Relaxed structures: Fm-3m KI(100) on P21/c HfO2(10-1)

4 cells of KI(100) on 3 of HfO2(10-1), with [011] along [010]; the film is strained by +4.3% and +1.4% in the plane and −0.4% along its normal. The learned potential PET-MAD placed the film on the substrate, for up to three pairs of terminations. DFT then relaxed up to 6 Å on each side of the interface, with the rest of the substrate held and the rest of the film rigid, and the same atoms of each slab alone.

The interface (60 Hf, 24 I, 24 K and 120 O atoms), relaxed in r2SCAN+rVV10:
228
Lattice="5.1704 0 0 0 20.1034 0 0 0 53.76" pbc="T T F"
O 4.761 5.865 7.209
O 4.761 12.566 7.209
O 4.761 19.267 7.209
Hf 4.998 0.942 8.146
O 3.947 2.889 8.117
Hf 4.998 7.643 8.146
O 3.947 9.59 8.117
Hf 4.998 14.344 8.146
O 3.947 16.291 8.117
O 1.231 2.549 8.33
O 1.231 9.25 8.33
O 1.231 15.951 8.33
Hf 0.091 4.399 8.525
Hf 0.091 11.1 8.525
Hf 0.091 17.801 8.525
O 0.968 6.368 9.168
O 0.968 13.069 9.168
O 0.968 19.77 9.168
O 3.497 0.722 9.376
O 3.497 7.423 9.376
O 3.497 14.124 9.376
Hf 2.743 2.687 9.816
Hf 2.743 9.388 9.816
Hf 2.743 16.089 9.816
O 3.851 4.677 10.02
O 3.851 11.378 10.02
O 3.851 18.079 10.02
O 1.332 4.205 10.357
O 1.332 10.906 10.357
O 1.332 17.608 10.357
Hf 2.378 6.146 10.569
Hf 2.378 12.847 10.569
Hf 2.378 19.548 10.569
O 1.713 1.393 11.097
O 1.713 8.094 11.097
O 1.713 14.795 11.097
O 4.292 2.514 11.29
O 4.292 9.215 11.29
O 4.292 15.916 11.29
Hf 4.954 4.398 11.934
Hf 4.954 11.099 11.934
Hf 4.954 17.8 11.934
O 3.93 6.389 12.086
O 3.93 13.091 12.086
O 3.93 19.792 12.086
O 1.254 5.922 12.355
O 1.254 12.623 12.355
O 1.254 19.324 12.355
Hf 0.209 1.22 12.462
Hf 0.209 7.921 12.462
Hf 0.209 14.622 12.462
O 0.848 3.136 13.126
O 0.848 9.838 13.126
O 0.848 16.539 13.126
O 3.433 4.235 13.289
O 3.433 10.936 13.289
O 3.433 17.637 13.289
Hf 2.799 6.173 13.923
Hf 2.799 12.874 13.923
Hf 2.799 19.575 13.923
O 3.837 1.446 14.063
O 3.837 8.147 14.063
O 3.837 14.848 14.063
O 1.334 0.967 14.326
O 1.334 7.668 14.326
O 1.334 14.369 14.326
Hf 2.371 2.941 14.466
Hf 2.371 9.642 14.466
Hf 2.371 16.343 14.466
O 1.737 4.879 15.1
O 1.737 11.58 15.1
O 1.737 18.281 15.1
O 4.323 5.977 15.263
O 4.323 12.678 15.263
O 4.323 19.38 15.263
Hf 4.956 1.214 15.897
Hf 4.956 7.915 15.897
Hf 4.956 14.616 15.897
O 3.919 3.188 16.038
O 3.919 9.889 16.038
O 3.919 16.59 16.038
O 1.252 2.709 16.3
O 1.252 9.41 16.3
O 1.252 16.111 16.3
Hf 0.214 4.683 16.44
Hf 0.214 11.384 16.44
Hf 0.214 18.086 16.44
O 0.848 6.621 17.075
O 0.848 13.322 17.075
O 0.848 20.023 17.075
O 3.433 1.018 17.237
O 3.433 7.72 17.237
O 3.433 14.421 17.237
Hf 2.799 2.956 17.872
Hf 2.799 9.657 17.872
Hf 2.799 16.358 17.872
O 3.837 4.93 18.012
O 3.837 11.631 18.012
O 3.837 18.332 18.012
O 1.334 4.452 18.275
O 1.334 11.153 18.275
O 1.334 17.854 18.275
Hf 2.371 6.426 18.415
Hf 2.371 13.127 18.415
Hf 2.371 19.828 18.415
O 1.737 1.662 19.049
O 1.737 8.363 19.049
O 1.737 15.064 19.049
O 4.323 2.761 19.212
O 4.323 9.462 19.212
O 4.323 16.163 19.212
Hf 4.956 4.698 19.846
Hf 4.956 11.399 19.846
Hf 4.956 18.101 19.846
O 3.919 6.673 19.986
O 3.919 13.374 19.986
O 3.919 20.075 19.986
O 1.252 6.194 20.249
O 1.252 12.895 20.249
O 1.252 19.596 20.249
Hf 0.214 1.467 20.389
Hf 0.214 8.168 20.389
Hf 0.214 14.869 20.389
O 0.848 3.404 21.024
O 0.848 10.105 21.024
O 0.848 16.807 21.024
O 3.433 4.503 21.186
O 3.433 11.204 21.186
O 3.433 17.905 21.186
Hf 2.789 13.127 21.84
Hf 2.775 19.836 21.848
Hf 2.787 6.409 21.862
O 3.842 15.096 21.949
O 3.841 1.723 21.985
O 3.843 8.388 21.968
O 1.332 1.261 22.242
O 1.341 7.94 22.225
O 1.342 14.642 22.22
Hf 2.379 9.93 22.342
Hf 2.375 16.625 22.341
Hf 2.361 3.247 22.392
O 1.677 5.117 23.003
O 1.714 11.829 22.997
O 1.679 18.508 22.953
O 4.28 12.964 23.24
O 4.248 6.26 23.307
O 4.214 19.687 23.289
Hf 4.951 1.498 23.808
Hf 4.98 8.176 23.77
Hf 4.969 14.88 23.765
O 3.94 10.119 23.899
O 3.925 16.797 23.898
O 3.895 3.414 24.015
O 1.277 9.683 24.218
O 1.276 16.36 24.237
O 1.271 2.983 24.342
Hf 0.171 18.347 24.431
Hf 0.182 11.677 24.461
Hf 0.174 4.965 24.558
O 1.035 0.175 24.796
O 1.035 6.907 24.885
O 0.994 13.625 24.908
O 3.675 14.703 25.313
O 3.733 1.311 25.427
O 3.728 8.055 25.366
Hf 2.676 9.988 25.677
Hf 2.681 16.654 25.713
Hf 2.661 3.213 25.869
O 3.818 11.804 25.897
O 3.82 18.445 25.87
O 3.833 5.14 25.985
O 1.336 18.145 26.142
O 1.352 11.475 26.193
Hf 2.413 20.043 26.174
O 1.383 4.795 26.295
Hf 2.46 6.779 26.251
Hf 2.436 13.406 26.257
O 1.846 8.664 26.901
O 1.803 1.695 26.956
O 2.017 15.292 27.044
K 0.526 10.208 28.629
K 0.394 16.043 28.868
K 0.689 5.13 28.982
I 3.086 12.792 29.137
I 3.068 18.753 29.097
K 0.611 0.977 29.221
I 3.391 7.288 29.193
I 3.331 3.147 29.32
I 0.519 10.529 32.443
I 0.499 15.664 32.443
I 0.537 0.57 32.648
I 0.584 5.534 32.606
K 3.13 8.008 32.578
K 3.086 13.06 32.565
K 3.097 18.208 32.584
K 3.152 3.1 32.683
K 0.53 0.534 36.061
I 3.116 3.047 36.061
K 0.53 5.559 36.061
I 3.116 8.072 36.061
K 0.53 10.585 36.061
I 3.116 13.098 36.061
K 0.53 15.611 36.061
I 3.116 18.124 36.061
I 0.53 0.534 39.552
K 3.116 3.047 39.552
I 0.53 5.559 39.552
K 3.116 8.072 39.552
I 0.53 10.585 39.552
K 3.116 13.098 39.552
I 0.53 15.611 39.552
K 3.116 18.124 39.552
I 3.111 3.047 43.036
I 3.111 8.073 43.036
I 3.111 13.099 43.036
I 3.111 18.124 43.036
K 0.542 0.543 43.052
K 0.542 5.569 43.052
K 0.542 10.595 43.052
K 0.542 15.621 43.052
I 0.532 0.534 46.545
K 3.118 3.049 46.503
I 0.532 5.56 46.545
K 3.118 8.075 46.503
I 0.532 10.586 46.545
K 3.118 13.101 46.503
I 0.532 15.612 46.545
K 3.118 18.126 46.503

The strained slab of Fm-3m KI(100) alone (24 I and 24 K atoms), relaxed in r2SCAN+rVV10:
48
Lattice="5.1704 0 0 0 20.1034 0 0 0 30.72" pbc="T T F"
I 3.113 3.064 6.617
I 3.106 8.097 6.634
I 3.105 13.116 6.63
I 3.106 18.141 6.63
K 0.519 0.557 6.685
K 0.512 5.57 6.689
K 0.521 10.604 6.692
K 0.521 15.632 6.687
I 0.518 0.551 10.137
K 3.104 3.053 10.117
I 0.518 5.57 10.139
K 3.104 8.088 10.117
I 0.518 10.598 10.145
K 3.105 13.111 10.117
I 0.518 15.625 10.14
K 3.105 18.132 10.113
K 0.514 0.536 13.619
I 3.099 3.049 13.619
K 0.514 5.562 13.619
I 3.099 8.075 13.619
K 0.514 10.588 13.619
I 3.099 13.101 13.619
K 0.514 15.613 13.619
I 3.099 18.126 13.619
I 0.514 0.536 17.11
K 3.099 3.049 17.11
I 0.514 5.562 17.11
K 3.099 8.075 17.11
I 0.514 10.588 17.11
K 3.099 13.101 17.11
I 0.514 15.613 17.11
K 3.099 18.126 17.11
K 0.526 0.545 20.61
I 3.094 3.049 20.594
K 0.526 5.571 20.61
I 3.094 8.075 20.594
K 0.526 10.597 20.61
I 3.094 13.101 20.594
K 0.526 15.623 20.61
I 3.094 18.127 20.594
I 0.516 0.536 24.103
K 3.102 3.051 24.061
I 0.516 5.562 24.103
K 3.102 8.077 24.061
I 0.516 10.588 24.103
K 3.102 13.103 24.061
I 0.516 15.614 24.103
K 3.102 18.129 24.061
